Relaxed structures from a DFT study of RuO4 adsorbed on Ru(10-15)

They can include metastable forms and reference structures, such as a clean host or a free molecule. Learned potentials proposed many of the starting structures, and made any amorphous part.

A slab (O4Ru81), relaxed in rev-vdW-DF2 with the first 40 atoms held:
85
Lattice="12.5651 0 0 -1.1695 10.7792 0 0 0 22.5" pbc="T T F"
Ru 6.883 0.747 6
Ru 6.591 3.442 6
Ru 6.299 6.136 6
Ru 6.006 8.831 6
Ru 0.308 0.034 6.134
Ru 0.016 2.728 6.134
Ru -0.276 5.423 6.134
Ru -0.569 8.118 6.134
Ru 4.544 1.856 6.804
Ru 4.252 4.551 6.804
Ru 3.96 7.246 6.804
Ru 3.667 9.941 6.804
Ru 10.535 1.143 6.937
Ru 10.242 3.838 6.937
Ru 9.95 6.533 6.937
Ru 9.657 9.227 6.937
Ru 2.498 0.271 7.607
Ru 2.205 2.966 7.607
Ru 1.913 5.661 7.607
Ru 1.621 8.355 7.607
Ru 8.196 2.252 7.741
Ru 7.903 4.947 7.741
Ru 7.611 7.642 7.741
Ru 7.318 10.337 7.741
Ru 0.159 1.381 8.411
Ru -0.134 4.075 8.411
Ru -0.426 6.77 8.411
Ru -0.718 9.465 8.411
Ru 6.149 0.667 8.544
Ru 5.857 3.362 8.544
Ru 5.564 6.057 8.544
Ru 5.272 8.752 8.544
Ru 10.385 2.49 9.214
Ru 10.092 5.185 9.214
Ru 9.8 7.88 9.214
Ru 9.508 10.574 9.214
Ru 3.81 1.777 9.348
Ru 3.518 4.471 9.348
Ru 3.225 7.166 9.348
Ru 2.933 9.861 9.348
Ru 8.346 0.909 10.015
Ru 8.034 3.598 10.012
Ru 7.761 6.292 10.016
Ru 7.468 8.99 10.008
Ru 1.775 0.191 10.108
Ru 1.469 2.893 10.118
Ru 1.18 5.574 10.117
Ru 0.901 8.279 10.11
Ru 5.995 2.01 10.794
Ru 5.705 4.717 10.793
Ru 5.418 7.41 10.795
Ru 5.128 10.094 10.796
Ru 11.096 9.384 10.943
Ru 11.966 1.302 10.952
Ru 11.676 3.994 10.96
Ru 11.382 6.684 10.953
Ru 3.943 0.413 11.628
Ru 3.627 3.12 11.626
Ru 3.341 5.823 11.635
Ru 3.073 8.522 11.642
Ru 9.06 7.824 11.717
Ru 8.773 10.47 11.717
Ru 9.644 2.367 11.771
Ru 9.344 5.146 11.772
Ru 1.619 1.524 12.313
Ru 1.297 4.232 12.35
Ru 1.036 6.943 12.311
Ru 0.696 9.619 12.317
Ru 7.559 0.827 12.516
Ru 6.972 6.207 12.515
Ru 6.688 8.907 12.462
Ru 7.161 3.506 12.667
Ru 11.344 8.081 13.099
Ru 11.055 10.708 13.1
Ru 5.236 1.934 13.233
Ru 12 2.575 13.163
Ru 4.939 4.626 13.231
Ru 11.686 5.451 13.164
Ru 4.735 7.33 13.223
Ru 4.45 10.028 13.228
O 8.559 2.332 13.626
O 8.275 4.948 13.627
Ru 9.922 3.805 14.222
O 11.12 2.477 14.812
O 10.807 5.36 14.813

A slab (O4Ru81), relaxed in rev-vdW-DF2 with the first 40 atoms held:
85
Lattice="12.5651 0 0 -1.1695 10.7792 0 0 0 22.5" pbc="T T F"
Ru 6.883 0.747 6
Ru 6.591 3.442 6
Ru 6.299 6.136 6
Ru 6.006 8.831 6
Ru 0.308 0.034 6.134
Ru 0.016 2.728 6.134
Ru -0.276 5.423 6.134
Ru -0.569 8.118 6.134
Ru 4.544 1.856 6.804
Ru 4.252 4.551 6.804
Ru 3.96 7.246 6.804
Ru 3.667 9.941 6.804
Ru 10.535 1.143 6.937
Ru 10.242 3.838 6.937
Ru 9.95 6.533 6.937
Ru 9.657 9.227 6.937
Ru 2.498 0.271 7.607
Ru 2.205 2.966 7.607
Ru 1.913 5.661 7.607
Ru 1.621 8.355 7.607
Ru 8.196 2.252 7.741
Ru 7.903 4.947 7.741
Ru 7.611 7.642 7.741
Ru 7.318 10.337 7.741
Ru 0.159 1.381 8.411
Ru -0.134 4.075 8.411
Ru -0.426 6.77 8.411
Ru -0.718 9.465 8.411
Ru 6.149 0.667 8.544
Ru 5.857 3.362 8.544
Ru 5.564 6.057 8.544
Ru 5.272 8.752 8.544
Ru 10.385 2.49 9.214
Ru 10.092 5.185 9.214
Ru 9.8 7.88 9.214
Ru 9.508 10.574 9.214
Ru 3.81 1.777 9.348
Ru 3.518 4.471 9.348
Ru 3.225 7.166 9.348
Ru 2.933 9.861 9.348
Ru 8.316 0.902 9.996
Ru 8.053 3.614 10.021
Ru 7.76 6.294 10.01
Ru 7.471 8.977 10.02
Ru 1.766 0.2 10.125
Ru 1.474 2.877 10.122
Ru 1.191 5.582 10.118
Ru 0.897 8.277 10.118
Ru 6.003 2.031 10.786
Ru 5.716 4.711 10.8
Ru 5.424 7.403 10.802
Ru 5.126 10.087 10.789
Ru 11.687 3.996 10.94
Ru 11.385 6.687 10.939
Ru 11.102 9.383 10.94
Ru 12.01 1.303 10.951
Ru 3.937 0.426 11.639
Ru 3.065 8.507 11.643
Ru 9.643 2.427 11.69
Ru 3.634 3.123 11.652
Ru 9.345 5.119 11.729
Ru 3.357 5.823 11.656
Ru 9.055 7.784 11.729
Ru 8.77 10.476 11.69
Ru 1.298 4.225 12.329
Ru 0.983 6.924 12.329
Ru 0.702 9.621 12.335
Ru 1.573 1.534 12.371
Ru 7.329 3.482 12.523
Ru 6.977 6.209 12.473
Ru 6.735 8.955 12.523
Ru 7.579 0.823 12.616
Ru 11.878 2.696 13.138
Ru 11.617 5.379 13.095
Ru 11.326 8.015 13.095
Ru 11.012 10.693 13.14
Ru 5.246 1.95 13.231
Ru 5.014 4.649 13.227
Ru 4.73 7.316 13.232
Ru 4.373 10.001 13.233
Ru 9.736 1.058 14.019
O 7.998 2.218 14.027
O 7.119 10.332 14.028
O 10.8 2.565 14.636
O 9.928 10.594 14.636

A slab (O4Ru81), relaxed in rev-vdW-DF2 with the first 40 atoms held:
85
Lattice="12.5651 0 0 -1.1695 10.7792 0 0 0 22.5" pbc="T T F"
Ru 6.883 0.747 6
Ru 6.591 3.442 6
Ru 6.299 6.136 6
Ru 6.006 8.831 6
Ru 0.308 0.034 6.134
Ru 0.016 2.728 6.134
Ru -0.276 5.423 6.134
Ru -0.569 8.118 6.134
Ru 4.544 1.856 6.804
Ru 4.252 4.551 6.804
Ru 3.96 7.246 6.804
Ru 3.667 9.941 6.804
Ru 10.535 1.143 6.937
Ru 10.242 3.838 6.937
Ru 9.95 6.533 6.937
Ru 9.657 9.227 6.937
Ru 2.498 0.271 7.607
Ru 2.205 2.966 7.607
Ru 1.913 5.661 7.607
Ru 1.621 8.355 7.607
Ru 8.196 2.252 7.741
Ru 7.903 4.947 7.741
Ru 7.611 7.642 7.741
Ru 7.318 10.337 7.741
Ru 0.159 1.381 8.411
Ru -0.134 4.075 8.411
Ru -0.426 6.77 8.411
Ru -0.718 9.465 8.411
Ru 6.149 0.667 8.544
Ru 5.857 3.362 8.544
Ru 5.564 6.057 8.544
Ru 5.272 8.752 8.544
Ru 10.385 2.49 9.214
Ru 10.092 5.185 9.214
Ru 9.8 7.88 9.214
Ru 9.508 10.574 9.214
Ru 3.81 1.777 9.348
Ru 3.518 4.471 9.348
Ru 3.225 7.166 9.348
Ru 2.933 9.861 9.348
Ru 8.359 0.912 10.011
Ru 8.054 3.607 10.008
Ru 7.757 6.293 10.03
Ru 7.474 8.982 10.017
Ru 1.768 0.191 10.111
Ru 1.488 2.875 10.104
Ru 1.195 5.584 10.109
Ru 0.9 8.29 10.104
Ru 6.015 2.02 10.788
Ru 5.694 4.707 10.818
Ru 5.399 7.403 10.819
Ru 5.139 10.098 10.787
Ru 11.96 1.3 10.944
Ru 11.654 3.982 10.928
Ru 11.362 6.695 10.927
Ru 11.081 9.379 10.942
Ru 3.923 0.425 11.636
Ru 3.643 3.109 11.617
Ru 3.056 8.523 11.618
Ru 3.311 5.813 11.67
Ru 8.759 10.498 11.735
Ru 9.652 2.405 11.751
Ru 9.336 5.098 11.782
Ru 9.047 7.805 11.759
Ru 1.591 1.496 12.307
Ru 1.331 4.193 12.316
Ru 1.031 6.971 12.318
Ru 0.702 9.657 12.307
Ru 7.551 0.822 12.467
Ru 7.262 3.521 12.483
Ru 6.921 6.204 12.501
Ru 6.676 8.899 12.482
Ru 11.896 2.629 13.118
Ru 11.576 5.345 13.137
Ru 11.298 8.067 13.115
Ru 11.021 10.741 13.081
Ru 5.331 1.91 13.208
Ru 4.449 10.058 13.208
Ru 4.999 4.535 13.329
Ru 4.684 7.422 13.33
O 0.465 4.183 14.112
O 0.172 6.798 14.11
Ru 2.185 5.689 14.296
O 3.643 4.546 14.625
O 3.361 7.121 14.624

A slab (O4Ru81), relaxed in rev-vdW-DF2 with the first 40 atoms held:
85
Lattice="12.5651 0 0 -1.1695 10.7792 0 0 0 22.5" pbc="T T F"
Ru 6.883 0.747 6
Ru 6.591 3.442 6
Ru 6.299 6.136 6
Ru 6.006 8.831 6
Ru 0.308 0.034 6.134
Ru 0.016 2.728 6.134
Ru -0.276 5.423 6.134
Ru -0.569 8.118 6.134
Ru 4.544 1.856 6.804
Ru 4.252 4.551 6.804
Ru 3.96 7.246 6.804
Ru 3.667 9.941 6.804
Ru 10.535 1.143 6.937
Ru 10.242 3.838 6.937
Ru 9.95 6.533 6.937
Ru 9.657 9.227 6.937
Ru 2.498 0.271 7.607
Ru 2.205 2.966 7.607
Ru 1.913 5.661 7.607
Ru 1.621 8.355 7.607
Ru 8.196 2.252 7.741
Ru 7.903 4.947 7.741
Ru 7.611 7.642 7.741
Ru 7.318 10.337 7.741
Ru 0.159 1.381 8.411
Ru -0.134 4.075 8.411
Ru -0.426 6.77 8.411
Ru -0.718 9.465 8.411
Ru 6.149 0.667 8.544
Ru 5.857 3.362 8.544
Ru 5.564 6.057 8.544
Ru 5.272 8.752 8.544
Ru 10.385 2.49 9.214
Ru 10.092 5.185 9.214
Ru 9.8 7.88 9.214
Ru 9.508 10.574 9.214
Ru 3.81 1.777 9.348
Ru 3.518 4.471 9.348
Ru 3.225 7.166 9.348
Ru 2.933 9.861 9.348
Ru 8.345 0.905 10.011
Ru 8.056 3.587 10.02
Ru 7.73 6.291 9.997
Ru 7.468 9.003 10.021
Ru 1.776 0.192 10.118
Ru 1.482 2.887 10.118
Ru 1.18 5.59 10.125
Ru 0.889 8.267 10.122
Ru 6.009 2.014 10.803
Ru 5.71 4.697 10.789
Ru 5.418 7.42 10.786
Ru 5.131 10.101 10.8
Ru 11.969 1.297 10.938
Ru 11.687 3.994 10.939
Ru 11.102 9.385 10.94
Ru 11.425 6.693 10.95
Ru 3.649 3.117 11.643
Ru 3.352 5.815 11.638
Ru 3.941 0.433 11.656
Ru 9.639 2.394 11.729
Ru 9.354 5.086 11.69
Ru 9.058 7.817 11.69
Ru 3.049 8.512 11.651
Ru 8.759 10.508 11.729
Ru 1.567 1.534 12.329
Ru 1.287 4.231 12.335
Ru 0.713 9.614 12.329
Ru 0.988 6.924 12.371
Ru 7.561 0.821 12.473
Ru 7.32 3.566 12.524
Ru 6.744 8.871 12.523
Ru 6.991 6.213 12.619
Ru 11.91 2.625 13.094
Ru 11.596 5.303 13.139
Ru 11.293 8.086 13.138
Ru 11.031 10.769 13.095
Ru 5.314 1.926 13.231
Ru 4.956 4.611 13.233
Ru 4.659 7.34 13.231
Ru 4.429 10.038 13.227
O 7.703 4.941 14.028
Ru 9.151 6.447 14.02
O 7.414 7.608 14.028
O 10.513 5.204 14.636
O 10.216 7.953 14.637

A slab (O4Ru81), relaxed in rev-vdW-DF2 with the first 40 atoms held:
85
Lattice="12.5651 0 0 -1.1695 10.7792 0 0 0 22.5" pbc="T T F"
Ru 6.883 0.747 6
Ru 6.591 3.442 6
Ru 6.299 6.136 6
Ru 6.006 8.831 6
Ru 0.308 0.034 6.134
Ru 0.016 2.728 6.134
Ru -0.276 5.423 6.134
Ru -0.569 8.118 6.134
Ru 4.544 1.856 6.804
Ru 4.252 4.551 6.804
Ru 3.96 7.246 6.804
Ru 3.667 9.941 6.804
Ru 10.535 1.143 6.937
Ru 10.242 3.838 6.937
Ru 9.95 6.533 6.937
Ru 9.657 9.227 6.937
Ru 2.498 0.271 7.607
Ru 2.205 2.966 7.607
Ru 1.913 5.661 7.607
Ru 1.621 8.355 7.607
Ru 8.196 2.252 7.741
Ru 7.903 4.947 7.741
Ru 7.611 7.642 7.741
Ru 7.318 10.337 7.741
Ru 0.159 1.381 8.411
Ru -0.134 4.075 8.411
Ru -0.426 6.77 8.411
Ru -0.718 9.465 8.411
Ru 6.149 0.667 8.544
Ru 5.857 3.362 8.544
Ru 5.564 6.057 8.544
Ru 5.272 8.752 8.544
Ru 10.385 2.49 9.214
Ru 10.092 5.185 9.214
Ru 9.8 7.88 9.214
Ru 9.508 10.574 9.214
Ru 3.81 1.777 9.348
Ru 3.518 4.471 9.348
Ru 3.225 7.166 9.348
Ru 2.933 9.861 9.348
Ru 8.354 0.901 10
Ru 8.061 3.605 9.999
Ru 7.759 6.295 10.008
Ru 7.469 8.993 10.009
Ru 1.767 0.176 10.104
Ru 1.471 2.901 10.105
Ru 1.188 5.59 10.124
Ru 0.898 8.267 10.124
Ru 6.014 2.017 10.805
Ru 5.689 4.712 10.823
Ru 5.416 7.404 10.794
Ru 5.108 10.094 10.823
Ru 11.93 1.291 10.898
Ru 11.69 4.01 10.92
Ru 11.388 6.692 10.916
Ru 11.105 9.37 10.922
Ru 3.945 0.47 11.646
Ru 3.664 3.083 11.645
Ru 9.344 5.116 11.74
Ru 3.346 5.806 11.675
Ru 9.047 7.795 11.74
Ru 3.051 8.521 11.676
Ru 9.624 2.414 11.776
Ru 8.766 10.477 11.771
Ru 1.491 1.524 12.315
Ru 0.972 6.921 12.33
Ru 1.27 4.197 12.38
Ru 0.681 9.646 12.376
Ru 7.63 0.799 12.456
Ru 7.327 3.553 12.454
Ru 6.967 6.202 12.477
Ru 6.672 8.912 12.481
Ru 11.791 2.669 13.06
Ru 11.562 5.392 13.075
Ru 11.28 7.995 13.074
Ru 10.938 10.7 13.068
Ru 4.739 7.332 13.222
Ru 5.569 1.968 13.339
Ru 4.969 4.686 13.309
Ru 4.396 9.964 13.309
O 1.874 0.19 13.96
O 1.58 2.912 13.96
Ru 3.222 1.714 14.079
O 4.804 0.488 14.555
O 4.504 3.25 14.555
